Relaxed point defects in K3Au2In5 (Ibam)

Each is one defect in a periodic cell, named by the atoms that it adds and removes. Nearby atoms may have rearranged, and its site needn't be the most stable one. Unless it was free, the lattice is the bulk crystal's, which may come from another functional.

One K vacancy (Au12In30K17), relaxed in r2SCAN:
59
Lattice="12.2237 0 0 6.1119 7.1176 10.4183 -24.4475 -14.2353 0" pbc="T T T"
In -13.976 -8.814 0.003
In 1.752 -5.422 0.003
K -15.33 -12.401 0.078
Au -10.389 -11.875 0.064
Au -1.835 -2.36 0.064
K 3.106 -1.834 0.078
In -18.336 -10.678 1.736
In -12.224 -10.668 1.736
In -12.224 -7.118 1.736
K -6.112 -7.118 1.736
In -6.112 -3.557 1.736
In 0 -3.567 1.736
In 6.112 0 1.736
Au -14.058 -11.875 3.409
Au 1.835 -2.36 3.409
K -3.106 -1.834 3.395
K 3.106 1.834 3.395
Au -7.809 -9.323 3.524
K -15.294 -8.901 3.478
In -10.472 -8.814 3.469
In -1.752 -5.422 3.469
K -9.154 -5.334 3.478
Au -4.415 -4.912 3.524
In 4.442 -1.73 3.503
In 7.782 1.73 3.503
K 0 0 4.469
In -12.318 -10.581 5.175
In -12.224 -7.118 5.226
In 0.094 -3.654 5.175
In -6.094 -3.52 5.277
In 6.112 0 5.258
In 6.094 3.52 5.277
K -6.112 -7.118 5.453
Au -1.649 -2.224 6.777
Au 1.649 2.224 6.777
K 3.082 -1.875 6.911
In -4.289 -1.669 6.938
In 4.289 1.669 6.938
K 9.142 1.875 6.911
K -9.193 -8.993 6.98
In -14.046 -8.786 6.953
In -10.401 -5.449 6.953
K -3.03 -5.242 6.98
Au -16.686 -9.342 7.114
Au -7.761 -4.893 7.114
K 0 0 8.438
In -12.224 -7.118 8.633
In 0.017 -3.598 8.614
In 12.206 3.598 8.614
In -6.018 -3.464 8.716
In 6.112 0 8.665
In 6.018 3.464 8.716
K -6.112 -7.118 9.422
In -13.894 -5.387 10.388
Au 1.697 -2.205 10.367
K -3.042 -1.784 10.413
K 3.042 1.784 10.413
Au -1.697 2.205 10.367
In 13.894 5.387 10.388

One Au vacancy (Au11In30K18), relaxed in r2SCAN:
59
Lattice="12.2237 0 0 6.1119 7.1176 10.4183 -24.4475 -14.2353 0" pbc="T T T"
In -20.575 -12.673 0
K -15.309 -12.496 0
Au -4.541 -9.547 0
K -9.277 -9.071 0
In -14.242 -8.642 0
In 1.637 -5.414 0
K -3.013 -5.119 0
Au -7.879 -5.015 0
Au -1.724 -2.037 0
K 3.139 -2.024 0
In 7.772 -1.74 0
In -12.327 -10.486 1.592
In -18.521 -10.947 1.65
In -12.282 -7.182 1.72
K -6.069 -7.246 1.742
In -6.156 -3.619 1.746
In -0.043 -3.458 1.744
In 6.03 0.091 1.652
K 0.317 0.205 1.678
Au -13.936 -11.943 3.349
Au -7.848 -9.448 3.434
In -1.74 -5.392 3.42
K -9.289 -5.235 3.431
K -3.164 -1.87 3.418
In 4.387 -1.687 3.418
K -15.298 -8.941 3.542
In -10.482 -8.844 3.457
Au -4.429 -4.949 3.5
Au 1.711 -2.162 3.499
In 7.873 1.671 3.48
K 3.099 1.804 3.638
In -12.249 -10.644 5.179
In -12.236 -7.131 5.19
K -6.384 -7.132 5.248
In 0.021 -3.61 5.232
In -6.137 -3.527 5.239
K -0.272 -0.014 5.17
In 6.099 -0.014 5.228
In 6.133 3.507 5.186
K -3.013 -5.313 6.78
Au -16.625 -9.28 6.919
In -10.463 -5.447 6.939
K 3.038 -1.824 6.876
Au 1.683 2.169 6.918
K -9.276 -8.988 7
In -13.949 -8.805 7
Au -1.736 -2.33 6.984
In -4.37 -1.726 6.961
In 4.372 1.726 6.999
K 9.047 1.883 6.987
Au -7.824 -4.826 7.07
K -5.795 -6.913 8.74
K 0.043 -0.128 8.677
In 6.054 -0.064 8.698
In 12.18 3.499 8.672
In 6.068 3.659 8.674
In -12.305 -7.026 8.766
In -0.186 -3.829 8.768
In -6.215 -3.368 8.826

One In vacancy (Au12In29K18), relaxed in r2SCAN:
59
Lattice="12.2237 0 0 6.1119 7.1176 10.4183 -24.4475 -14.2353 0" pbc="T T T"
In -19.965 -12.589 0.038
Au -1.67 -2.227 0.022
K -9.387 -9.153 0.1
In 1.77 -5.479 0.067
In -18.339 -10.654 1.715
In -12.227 -7.249 1.713
K -6.117 -7.073 1.714
In -0.001 -3.612 1.714
In -6.112 -3.485 1.71
In 6.11 -0.177 1.714
K -0.002 0.399 1.714
K -15.066 -9.152 3.326
In -1.773 -5.477 3.362
Au 1.667 -2.226 3.409
In 7.736 1.646 3.391
Au -7.869 -9.331 3.452
K -9.211 -5.293 3.474
Au -4.387 -4.821 3.46
K -3.032 -1.81 3.466
In 4.31 -1.739 3.501
K 3.194 1.828 3.477
In -10.532 -8.819 3.57
Au 10.362 2.011 3.915
K -5.95 -7.154 5.131
In -12.285 -7.066 5.201
In 0.011 -3.692 5.169
In -6.081 -3.491 5.224
In 6.129 -0.069 5.224
In 6.073 3.479 5.186
In 12.279 3.496 5.191
K 0.144 -0.133 5.297
In -13.99 -8.868 6.841
Au -7.823 -4.951 6.828
Au -16.629 -9.441 6.92
K -9.22 -9.035 6.906
In -10.457 -5.498 6.935
K -2.985 -5.323 6.861
Au -1.712 -2.322 6.929
K 3.104 -1.918 6.939
In 4.341 1.621 6.911
In -4.35 -1.75 7.006
K 9.093 1.794 6.985
Au 1.706 2.168 7.017
K -6.265 -7.252 8.548
In -12.247 -7.187 8.623
In 6.169 0.054 8.645
In 12.191 3.629 8.622
In -6.173 -3.622 8.654
In 0.035 -3.639 8.662
K -0.162 -0.036 8.714
In 6.097 3.424 8.68
Au -4.255 -5.108 9.929
In -7.809 -1.702 10.275
In 14.023 5.383 10.344
K -9.311 -5.289 10.371
Au 1.751 -2.214 10.397
K 3.095 1.825 10.372
Au -1.729 2.296 10.383
K 9.138 5.309 10.38

One interstitial H atom (Au4HIn10K6), relaxed in r2SCAN with the lattice free:
21
Lattice="-0.0963 -0.0327 -6.9874 5.9405 7.1325 -3.3806 0.315 -14.3325 13.9091" pbc="T T T"
In 5.833 3.56 -5.27
Au 1.668 -2.255 -3.582
K 2.942 1.991 -3.488
Au 4.241 4.962 -3.424
In 5.92 3.592 -1.673
K 0.345 -0.013 -1.585
In 5.991 0.058 -1.63
In 1.697 -5.31 -0.099
In 4.147 1.746 -0.001
K 3.105 -1.899 0.119
In 5.997 0.148 1.752
In 6.069 -3.506 1.868
K 3.096 -5.28 3.382
In 1.809 -8.788 3.53
In 4.378 -1.568 3.564
K 6.029 -7.186 5.405
In 5.978 -3.462 5.447
Au 1.758 -11.932 7.112
K 3.039 -8.909 7.055
Au 4.55 -5.037 7.174
H 4.298 -6.578 7.865
